Relaxed surfaces of Ba6Fe8S15 (I4/m)

Miller indices refer to the conventional cell with roughly a = 11.4 Å, c = 10.3 Å. A slab's termination, or an adsorbate's site, needn't be the most stable one. Unless it was free, the lattice is the bulk crystal's, which may come from another functional.

A (121) slab (36 Ba, 48 Fe and 90 S atoms), relaxed in r2SCAN+rVV10 with the first 96 atoms held:
174
Lattice="15.2679 0 0 -1.9621 18.9945 0 0 0 31.8845" pbc="T T F"
S 10.384 9.218 12.303
S 9.403 18.715 12.303
S 13.44 5.722 12.471
S 12.459 15.219 12.471
S 4.436 7.031 12.737
S 3.455 16.528 12.737
Ba 2.025 1.837 12.763
Ba 1.044 11.334 12.763
S 7.492 3.535 12.905
S 6.511 13.032 12.905
Fe 11.281 5.263 13.118
Ba 7.743 7.011 13.067
Fe 10.3 14.76 13.118
Ba 6.762 16.508 13.067
Fe 7.159 1.286 13.257
Fe 6.178 10.783 13.257
S 1.673 4.943 13.522
S 0.691 14.44 13.522
S 10.96 3.017 13.657
S 9.979 12.515 13.657
S 4.98 1.092 13.792
S 3.999 10.589 13.792
Fe 14.762 4.749 14.057
Fe 13.781 14.246 14.057
Fe 10.64 0.772 14.195
Ba 13.197 8.521 14.246
Fe 9.659 10.269 14.195
Ba 12.216 18.018 14.246
S 14.429 2.5 14.409
S 13.448 11.997 14.409
Ba 4.628 4.198 14.551
S 1.236 8.501 14.576
Ba 3.647 13.695 14.551
S 0.255 17.999 14.576
S 8.481 0.313 14.842
S 7.5 9.81 14.842
S 10.556 6.314 15.01
S 9.575 15.811 15.01
Fe 1.226 6.32 15.247
Fe 0.245 15.817 15.247
Fe 12.372 2.343 15.385
Fe 11.391 11.84 15.385
S 2.372 2.356 15.918
S 6.653 6.035 15.942
S 14.287 6.035 15.942
Ba 4.489 8.427 15.934
S 1.391 11.854 15.918
S 5.672 15.532 15.942
S 13.306 15.532 15.942
Ba 3.508 17.924 15.934
S 11.915 0.216 15.966
Ba 8.817 3.643 15.951
S 10.934 9.713 15.966
Ba 7.836 13.14 15.951
Fe 1.915 0.23 16.499
Fe 0.934 9.727 16.499
Fe 12.08 5.75 16.638
Fe 11.099 15.247 16.638
S 2.75 5.756 16.875
S 1.769 15.253 16.875
S 5.806 2.26 17.042
S 4.825 11.757 17.042
S 12.07 3.568 17.308
Ba 8.678 7.872 17.334
S 11.089 13.066 17.308
Ba 7.697 17.369 17.334
S 15.126 0.073 17.476
S 14.145 9.57 17.476
Ba 0.109 3.549 17.638
Ba -0.872 13.046 17.638
Fe 3.647 1.801 17.689
Fe 2.666 11.298 17.689
Fe 13.812 7.321 17.828
Fe 12.831 16.818 17.828
S 9.306 1.481 18.093
S 8.325 10.978 18.093
S 2.345 9.052 18.228
S 1.364 18.55 18.228
S 11.633 7.127 18.363
S 10.652 16.624 18.363
Fe 7.128 1.286 18.628
Fe 6.147 10.783 18.628
Ba 5.563 5.059 18.817
Fe 2.025 6.807 18.766
Ba 4.582 14.556 18.817
Fe 1.044 16.304 18.766
S 5.814 8.535 18.98
S 4.833 18.032 18.98
Ba 12.262 0.735 19.122
S 8.87 5.039 19.147
Ba 11.281 10.233 19.122
S 7.889 14.536 19.147
S -0.134 6.348 19.413
S -1.115 15.845 19.413
S 2.922 2.852 19.581
S 1.941 12.349 19.581
S 5.74 9.25 7.995
S 9.406 8.575 8.789
S 8.464 18.18 8.753
S 3.136 6.355 8.911
Fe 4.232 8.303 9.284
Fe 7.231 8.259 9.344
Fe 6.59 17.456 9.689
S 5.754 15.403 9.828
Ba 6.683 2.797 9.927
Fe 2.466 4.403 9.92
Ba 5.513 12.056 9.883
S 10.003 2.565 10.044
S 6.824 6.104 10.004
S 9.085 12.016 10.088
Ba 11.992 7.611 10.17
Ba 11.002 17.156 10.187
S 0.413 3.895 10.323
S 3.928 0.228 10.499
S 3.015 9.721 10.483
Fe 9.95 0.384 10.63
Fe 8.901 9.818 10.574
Fe 4.723 6.09 10.706
S 2.89 13.261 11.083
Fe 3.931 15.165 11.056
S 7.635 0.058 11.229
S 4.197 3.841 11.235
S 14.133 9.513 11.347
Ba 13.204 2.451 11.405
S 9.983 5.788 11.36
Ba 1.151 7.142 11.427
S 6.75 9.524 11.369
S 9.01 15.286 11.351
S 13.184 18.878 11.423
Ba 12.005 11.823 11.514
Ba 0.374 16.838 11.547
Fe 9.587 3.674 11.936
Fe 8.569 13.178 11.927
Fe 3.457 18.702 12.013
Fe 4.522 9.218 12.099
Fe 7.803 12.349 19.786
Fe 8.868 2.865 19.871
Fe 2.738 17.893 19.949
Fe 3.755 8.389 19.958
Ba 11.951 4.73 20.338
Ba 0.32 9.744 20.37
Ba 1.082 0.121 20.48
S 14.408 2.689 20.462
S 3.315 6.281 20.534
S 5.574 12.042 20.515
S 13.46 12.053 20.538
Ba 11.174 14.425 20.458
S 2.342 15.779 20.525
S 8.128 17.728 20.648
S 6.651 2.514 20.655
Fe 8.393 6.402 20.828
S 9.435 8.305 20.801
Fe 7.604 15.478 21.179
Fe 4.337 2.188 21.254
Fe 3.424 11.749 21.31
S 10.359 2.345 21.386
S 9.31 11.844 21.401
S 11.911 17.67 21.562
Ba 1.323 4.411 21.698
Ba 0.333 13.956 21.715
S 4.284 0.007 21.841
S 3.24 9.551 21.797
S 5.501 15.463 21.879
Ba 6.811 9.511 22.002
Fe 9.857 17.162 21.963
Ba 5.642 18.77 21.958
S 6.571 6.163 22.056
Fe 5.735 4.11 22.196
Fe 5.095 13.307 22.54
Fe 8.093 13.262 22.599
S 9.19 15.209 22.974
S 3.86 3.387 23.132
S 2.92 12.991 23.096
S 6.585 12.316 23.889

A (110) slab (24 Ba, 32 Fe and 60 S atoms), relaxed in r2SCAN+rVV10:
116
Lattice="10.0785 0 0 0 16.2193 0 0 0 32.0193" pbc="T T F"
S 5.039 0.443 8.066
Ba 2.145 0.048 8.3
Ba 7.933 0.048 8.3
S 0 2.408 8.341
S 5.039 10.854 8.284
Ba 5.039 3.299 9.15
Ba 0 11.346 9.277
S 2.415 5.164 9.492
S 7.663 5.164 9.492
S 2.505 13.341 9.465
S 7.573 13.341 9.465
Fe 1.271 3.306 10.047
Fe 8.808 3.306 10.047
Fe 3.751 11.428 9.985
Fe 6.328 11.428 9.985
S 5.039 7.409 10.276
S 0 15.593 10.395
S 2.292 9.738 10.705
S 7.786 9.738 10.705
S 2.699 1.644 10.843
S 7.379 1.644 10.843
Ba 0 6.992 10.956
Ba 5.039 15.211 11.014
Fe 3.736 5.877 11.219
Fe 6.342 5.877 11.219
Fe 1.272 13.96 11.302
Fe 8.807 13.96 11.302
S 5.039 12.173 11.834
S 0 4.009 11.893
S 5.039 4.109 12.083
S 0 12.187 12.15
Fe 1.356 10.373 12.669
Fe 8.723 10.373 12.669
Fe 3.742 2.302 12.776
Fe 6.337 2.302 12.776
Ba 5.039 9.102 12.834
Ba 0 1.039 12.987
S 2.682 6.543 13.125
S 7.396 6.543 13.125
S 2.349 14.651 13.167
S 7.729 14.651 13.167
S 0 8.764 13.489
S 5.039 0.652 13.592
Fe 1.305 4.795 13.685
Fe 8.773 4.795 13.685
Fe 3.758 12.893 13.673
Fe 6.321 12.893 13.673
S 2.76 10.964 14.383
S 7.319 10.964 14.383
S 2.303 2.886 14.459
S 7.776 2.886 14.459
Ba 5.039 5.065 15.048
Ba 0 13.196 15.099
S 0 5.648 15.313
S 5.039 13.748 15.326
S 0 0.005 16.044
Ba 1.966 8.114 15.968
S 5.039 8.105 15.976
Ba 8.112 8.114 15.968
Ba 3.073 16.216 16.051
Ba 7.006 16.216 16.051
S 5.039 2.463 16.708
S 0 10.582 16.695
Ba 5.039 11.133 16.92
Ba 0 3.046 16.971
S 2.737 5.224 17.562
S 7.342 5.224 17.562
S 2.28 13.366 17.638
S 7.799 13.366 17.638
Fe 3.734 3.316 18.335
Fe 6.344 3.316 18.335
Fe 1.281 11.436 18.348
Fe 8.797 11.436 18.348
S 0 7.457 18.429
S 5.039 15.565 18.531
S 2.357 1.567 18.895
S 7.721 1.567 18.895
S 2.69 9.678 18.853
S 7.389 9.678 18.853
Ba 5.039 7.071 19.033
Fe 1.297 5.808 19.245
Fe 8.781 5.808 19.245
Ba 0 15.227 19.186
Fe 3.684 13.956 19.351
Fe 6.395 13.956 19.351
S 0 4.001 19.937
S 5.039 12.142 19.87
S 5.039 4.102 20.128
S 0 12.157 20.187
Fe 3.768 10.369 20.718
Fe 6.311 10.369 20.718
Fe 1.303 2.233 20.801
Fe 8.775 2.233 20.801
Ba 0 9.118 21.006
Ba 5.039 1.118 21.063
S 2.34 6.466 21.178
S 7.739 6.466 21.178
S 2.747 14.592 21.316
S 7.331 14.592 21.316
S 5.039 8.737 21.626
S 0 0.702 21.744
Fe 3.769 4.805 21.973
Fe 6.31 4.805 21.973
Fe 1.288 12.902 22.036
Fe 8.79 12.902 22.036
S 2.624 2.947 22.528
S 7.454 2.947 22.528
S 2.534 10.988 22.555
S 7.544 10.988 22.555
Ba 5.039 12.983 22.743
Ba 0 4.811 22.87
S 5.039 5.703 23.68
Ba 2.894 8.062 23.72
Ba 7.185 8.062 23.72
S 0 13.475 23.737
S 0 7.667 23.955

A (201) slab (36 Ba, 48 Fe and 90 S atoms), relaxed in r2SCAN+rVV10:
174
Lattice="11.4688 0 0 0 23.1913 0 0 0 30.8208" pbc="T T F"
S 9.612 13.789 8.023
Ba 2.728 1.907 8.217
S 0.856 4.829 8.261
Fe 7.929 12.302 8.251
S 8.473 10.117 8.36
Ba 11.371 11.215 8.437
S 7.074 16.712 8.37
S 4.6 19.271 8.533
S 5.948 13.357 8.766
S 2.494 22.185 9.034
S 11.155 1.239 9.102
Fe 10.907 3.45 9.249
Fe 6.617 9.121 9.184
Fe 7.831 14.779 9.19
S 5.494 1.609 9.31
Fe 4.401 11.781 9.301
Ba 9.759 7.135 9.433
Fe 5.132 17.261 9.367
Ba 1.666 19.175 9.363
S 6.779 6.974 9.451
S 8.828 3.993 9.719
S 2.366 12.576 9.739
S 3.166 16.089 9.655
S 10.58 20.84 10.038
Fe 0.58 22.538 10.099
Fe 4.133 14.085 10.215
Ba 8.267 0.664 10.3
Fe 1.734 5.05 10.331
S 3.453 6.493 10.348
Ba 0.143 14.758 10.309
S 4.917 9.942 10.379
Ba 8.594 18.444 10.51
S 0.807 9.158 10.559
Ba 5.729 4.231 10.713
Fe 5.015 19.548 10.703
S 6.681 21.076 10.839
S 10.228 12.018 11.119
S 2.431 3.042 11.203
Fe 0.482 1.902 11.345
S 8.426 15.057 11.386
Ba 4.149 0.016 11.631
Fe 1.816 7.374 11.584
S 0.014 17.495 11.608
S 0.012 5.896 11.733
Ba 7.206 11.824 11.698
S 5.745 17.554 11.731
Fe 9.662 4.367 11.8
Fe 10.719 9.991 11.999
S 3.19 19.948 12.067
S 8.88 8.684 12.238
S 1.101 23.073 12.255
S 4.83 13.951 12.394
Ba 5.709 7.634 12.494
Fe 6.515 15.501 12.518
Ba 2.84 11.096 12.691
S 7.917 5.321 12.85
Ba 2.9 16.787 12.916
Fe 7.502 21.116 12.948
S 10.516 2.642 12.968
Fe 9.7 6.68 13.033
S 9.211 22.572 13.018
S 6.601 2.006 13.087
Ba 11.449 20.233 13.141
S 0.968 13.888 13.236
Fe 10.761 12.289 13.293
S 4.423 4.838 13.596
S 2.577 7.853 13.713
S 8.322 19.097 13.703
Fe 6.468 17.818 13.926
S 5.719 10.323 14.08
Fe 7.489 0.238 14.182
Ba 1.442 4.493 14.246
S 0.034 10.276 14.168
Ba 10.026 16.068 14.152
Fe 3.941 20.391 14.198
S 5.712 21.91 14.205
Fe 4.97 2.827 14.454
S 8.909 12.768 14.521
S 6.993 15.765 14.71
S 3.118 1.543 14.787
S 10.592 6.655 15.109
Fe 0.773 8.26 15.059
Ba 11.462 0.43 15.164
S 4.829 18.612 15.313
S 2.176 21.276 15.286
Ba 8.597 3.814 15.446
Ba 8.609 9.576 15.378
Fe 1.829 13.878 15.373
S 3.561 15.305 15.539
S 0.909 17.969 15.512
Fe 3.908 22.702 15.451
S 6.615 6.735 15.715
Ba 5.745 12.96 15.66
Fe 4.964 5.13 15.765
S 2.619 11.847 16.037
S 10.214 20.816 16.116
S 8.298 0.621 16.303
Fe 0.767 10.562 16.37
Ba 4.296 8.896 16.579
Fe 9.718 13.151 16.642
S 0.025 14.671 16.62
Fe 1.796 16.19 16.626
S 0.018 3.066 16.744
S 5.703 3.114 16.656
Ba 7.18 20.513 16.672
Fe 10.739 18.763 16.898
S 3.16 5.537 17.111
S 8.884 17.484 17.121
S 1.315 8.551 17.228
Fe 6.445 1.101 17.532
S 4.77 22.693 17.589
S 10.605 11.384 17.737
Ba 5.757 16.347 17.683
Fe 7.507 6.71 17.792
S 7.995 14.01 17.806
S 6.69 10.747 17.857
Fe 9.705 15.465 17.876
Ba 2.837 19.794 17.908
S 9.29 8.069 17.974
Ba 2.897 2.295 18.133
Ba 0.028 5.755 18.331
Fe 10.691 21.081 18.307
S 0.907 22.63 18.431
S 8.327 4.706 18.586
S 4.636 13.508 18.569
Fe 6.487 3.399 18.825
S 2.547 16.633 18.758
Fe 7.544 9.022 19.024
Ba 10 1.566 19.126
S 5.725 7.494 19.091
S 11.461 19.027 19.094
Fe 3.922 6.017 19.24
Ba 1.589 13.373 19.193
S 5.723 19.086 19.216
S 8.78 21.524 19.438
Fe 5.256 11.488 19.48
S 3.307 10.348 19.621
S 6.979 1.371 19.705
S 10.525 15.505 19.985
Ba 0.008 9.158 20.112
Fe 0.723 17.032 20.122
S 4.93 4.232 20.265
Ba 8.612 18.137 20.315
S 0.821 3.448 20.446
S 2.284 6.896 20.476
Fe 4.003 8.34 20.493
Ba 8.939 12.724 20.524
Ba 5.594 21.823 20.515
Fe 1.605 22.495 20.61
Fe 5.157 14.042 20.725
S 6.626 15.741 20.787
S 3.371 0.813 21.086
S 8.378 9.397 21.105
S 2.571 20.492 21.169
Ba 7.447 6.255 21.391
S 10.428 6.415 21.373
Fe 1.337 1.608 21.524
S 0.244 11.781 21.514
Ba 4.072 17.406 21.462
Fe 0.605 19.32 21.458
Fe 10.59 4.268 21.641
Fe 6.3 9.94 21.575
Fe 9.376 21.801 21.635
S 6.051 12.15 21.722
S 3.244 14.396 21.79
S 11.258 0.032 22.059
S 1.138 17.31 22.292
Ba 5.835 2.175 22.387
S 8.734 3.273 22.464
S 10.132 19.868 22.455
Fe 9.277 1.087 22.573
S 4.882 8.561 22.564
Ba 3.009 11.482 22.607
S 7.594 22.792 22.801

A (112) slab (36 Ba, 48 Fe and 90 S atoms), relaxed in r2SCAN+rVV10 with the first 76 atoms held:
174
Lattice="16.2193 0 0 0 19.0956 0 0 0 29.3359" pbc="T T F"
Ba 11.173 8.838 11.994
Ba 11.173 18.386 11.994
S 6.523 4.311 12.075
S 6.523 13.859 12.075
S 2.455 8.538 12.18
S 2.455 18.086 12.18
Fe 3.306 1.059 12.439
Fe 3.306 10.607 12.439
S 8.11 7.979 12.528
S 8.11 17.527 12.528
Fe 12.913 5.351 12.616
Fe 12.913 14.899 12.616
S 13.764 7.42 12.875
S 13.764 16.967 12.875
S 9.697 2.099 12.981
S 9.697 11.647 12.981
Ba 5.046 7.12 13.062
Ba 5.046 16.668 13.062
Fe 2.279 4.478 13.159
Fe 2.279 14.026 13.159
S 1.587 2.309 13.319
S 1.587 11.857 13.319
S 5.233 1.004 13.661
S 5.233 10.552 13.661
S 0.659 5.894 13.824
S 0.659 15.441 13.824
Fe 5.831 3.207 13.949
Fe 5.831 12.754 13.949
S 13.343 1.214 13.999
S 13.343 10.762 13.999
Ba 9.121 5.377 14.145
Ba 9.121 14.925 14.145
Ba 0 9.019 14.202
Ba 0 18.567 14.202
Fe 11.416 2.334 14.491
Fe 11.416 11.882 14.491
S 4.055 4.535 14.668
S 12.164 4.535 14.668
S 4.055 14.083 14.668
S 12.164 14.083 14.668
Fe 12.913 6.736 14.845
Fe 12.913 16.284 14.845
Ba 8.11 0.05 15.134
Ba 8.11 9.598 15.134
Ba 15.208 3.693 15.191
Ba 15.208 13.24 15.191
S 10.986 7.856 15.337
S 10.986 17.404 15.337
Fe 2.279 5.863 15.387
Fe 2.279 15.411 15.387
S 7.451 3.176 15.512
S 7.451 12.724 15.512
S 2.877 8.066 15.675
S 2.877 17.614 15.675
S 6.523 6.761 16.017
S 6.523 16.308 16.017
Fe 5.831 4.591 16.177
Fe 5.831 14.139 16.177
Ba 3.063 1.95 16.274
Ba 3.063 11.498 16.274
S 14.632 6.971 16.355
S 14.632 16.518 16.355
S 10.565 1.65 16.46
S 10.565 11.198 16.46
Fe 11.416 3.719 16.72
Fe 11.416 13.267 16.72
S 0 1.091 16.808
S 0 10.639 16.808
Fe 4.803 8.011 16.896
Fe 4.803 17.559 16.896
S 5.655 0.531 17.156
S 5.655 10.079 17.156
Ba 13.156 0.232 17.342
S 1.587 4.759 17.261
Ba 13.156 9.78 17.342
S 1.587 14.307 17.261
S 10.388 6.106 7.507
S 10.388 15.654 7.507
Fe 11.086 7.959 8.23
Fe 11.086 17.507 8.23
S 15.83 4.808 8.457
S 15.83 14.355 8.457
S 1.805 9.132 8.737
S 1.805 18.68 8.737
Ba 12.966 4.802 8.797
Ba 12.966 14.35 8.797
Fe 10.211 1.589 9.232
S 13.073 7.931 9.213
S 9.428 9.089 9.153
Fe 10.211 11.137 9.232
S 13.073 17.479 9.213
S 9.428 18.636 9.153
S 8.734 3.193 9.386
S 8.734 12.741 9.386
Ba 1.092 2.6 9.736
Ba 1.092 12.148 9.736
Ba 8.009 6.269 9.796
Ba 8.01 15.817 9.796
Fe 13.698 0.37 9.913
Fe 13.698 9.918 9.913
S 5.4 7.977 10.035
S 5.4 17.525 10.035
Fe 3.442 9.06 10.148
Fe 3.442 18.608 10.148
S 12.212 2.074 10.18
S 12.212 11.622 10.18
S 4.095 1.801 10.259
S 4.095 11.349 10.259
Ba 0.197 7.021 10.371
Ba 0.197 16.569 10.371
Ba 7.031 0.953 10.931
Ba 7.031 10.501 10.931
Fe 10.279 3.213 11.11
S 2.866 5.171 11.112
Fe 10.279 12.761 11.11
S 2.866 14.719 11.112
S 15.483 0.545 11.172
S 15.483 10.093 11.172
Fe 4.495 3.726 11.307
Fe 4.495 13.274 11.307
S 10.946 5.411 11.397
S 10.946 14.959 11.397
Fe 13.89 1.99 11.94
S 14.594 4.104 11.853
Fe 13.89 11.537 11.94
S 14.594 13.652 11.853
Fe 10.461 7.001 17.39
Fe 10.461 16.549 17.39
S 9.721 4.882 17.8
S 9.721 14.43 17.8
S 13.411 3.667 17.908
S 13.411 13.215 17.908
Fe 3.625 5.31 18.051
S 8.963 8.575 18.111
Fe 3.625 14.857 18.051
S 8.963 18.122 18.111
Fe 14.038 5.888 18.206
Fe 14.038 15.435 18.206
S 5.372 3.974 18.312
S 5.372 13.521 18.312
Ba 1.05 8.111 18.413
Ba 1.05 17.659 18.413
Ba 7.969 1.922 18.679
Ba 7.969 11.47 18.679
S 4.019 7.269 19.081
S 4.019 16.816 19.081
Fe 4.682 0.032 19.218
S 12.062 7.039 19.191
Fe 4.682 9.579 19.218
S 12.062 16.587 19.191
S 2.723 1.1 19.327
Ba 6.991 6.72 19.34
S 2.723 10.647 19.327
Ba 6.991 16.267 19.34
Fe 10.693 8.838 19.485
Fe 10.693 18.386 19.485
Ba 0.061 2.753 19.571
Ba 0.061 12.301 19.571
S 15.51 5.819 19.997
S 15.51 15.367 19.997
Fe 14.089 7.479 20.103
S 14.904 9.497 20.118
Fe 14.089 17.027 20.103
S 14.904 19.045 20.118
S 10.979 1.278 20.366
S 10.979 10.825 20.367
Ba 11.903 4.216 20.527
Ba 11.903 13.764 20.527
S 6.427 9.542 20.573
S 6.427 19.09 20.573
Fe 13.161 1.038 20.943
Fe 13.161 10.586 20.943
S 14.031 2.764 21.894
S 14.031 12.312 21.894
